Relaxed surfaces of KMn2AsTe (I4mm)

Miller indices refer to the conventional cell with roughly a = 4.3 Å, c = 13.8 Å. A slab's termination, or an adsorbate's site, needn't be the most stable one. Unless it was free, the lattice is the bulk crystal's, which may come from another functional.

A (001) slab (4 As, 4 K, 8 Mn and 4 Te atoms), relaxed in r2SCAN+rVV10 with the first 6 atoms held:
20
Lattice="5.9821 0 0 0 5.9821 0 0 0 30.0248" pbc="T T F"
Te 0 0 12.797
Te 2.991 2.991 12.797
K 2.991 0 15.012
K 0 2.991 15.012
As 0 0 16.886
As 2.991 2.991 16.886
K 0 0 8.082
As 2.991 0 9.647
As 0 2.991 9.647
Mn 1.505 1.505 11.024
Mn 4.477 1.505 11.025
Mn 1.505 4.477 11.025
Mn 4.477 4.477 11.024
Mn 1.491 1.491 18.27
Mn 4.491 1.491 18.269
Mn 1.491 4.491 18.269
Mn 4.491 4.491 18.27
Te 2.991 0 20.041
Te 0 2.991 20.041
K 2.991 2.991 21.612

A (001) slab (2 As, 2 K, 4 Mn and 2 Te atoms), relaxed in r2SCAN+rVV10 with the first 4 atoms held:
10
Lattice="4.23 0 0 0 4.23 0 0 0 27.8091" pbc="T T F"
Mn 2.115 0 11.039
Mn 0 2.115 11.039
Te 0 0 12.797
K 2.115 2.115 15.012
K 0 0 8.055
As 2.115 2.115 9.613
As 0 0 16.717
Mn 2.115 0 18.138
Mn 0 2.115 18.138
Te 2.115 2.115 19.834

A (103) slab (4 As, 4 K, 8 Mn and 4 Te atoms), relaxed in r2SCAN+rVV10 with the first 10 atoms held:
20
Lattice="4.23 0 0 -2.115 9.6212 0 0 0 26.6892" pbc="T T F"
Mn 0 9.296 10.96
As 0 6.861 11.636
K 2.115 4.057 11.991
Te 0 0.997 12.119
Mn 2.115 7.902 12.55
Mn 0 6.507 14.14
As 0 4.071 14.816
K 2.115 1.268 15.17
Te 2.115 7.828 15.299
Mn 2.115 5.112 15.729
Mn 2.115 2.321 8.033
As 0 9.533 8.448
Te 0 3.773 8.677
K 2.115 6.848 8.887
Mn 0 1.014 9.342
Mn 0 3.713 17.348
As 0 1.269 18.034
K 0 8.136 18.212
Te 2.115 5.055 18.497
Mn 2.115 2.313 18.702

A (105) slab (5 As, 5 K, 10 Mn and 5 Te atoms), relaxed in r2SCAN+rVV10 with the first 10 atoms held:
25
Lattice="4.23 0 0 -2.115 12.8117 0 0 0 26.8646" pbc="T T F"
Mn 0 0.105 11.664
Te 0 2.844 11.921
K 2.115 5.84 12.556
As 0 8.644 12.908
Mn 0 11.171 12.858
Mn 2.115 9.425 14.052
Te 2.115 12.164 14.309
K 2.115 2.349 14.944
Mn 0 7.68 15.245
As 0 5.152 15.296
K 0 0.251 8.029
As 2.115 2.772 8.136
Mn 2.115 5.21 8.322
Mn 0 3.625 9.264
Te 0 6.474 9.255
K 2.115 9.286 10.402
Mn 2.115 1.862 10.508
As 0 12.122 10.471
Mn 2.115 5.893 16.492
Te 2.115 8.673 16.683
K 0 11.656 17.298
As 0 1.516 17.637
Mn 0 4.077 17.627
Mn 2.115 2.381 18.556
Te 2.115 5.03 19.066
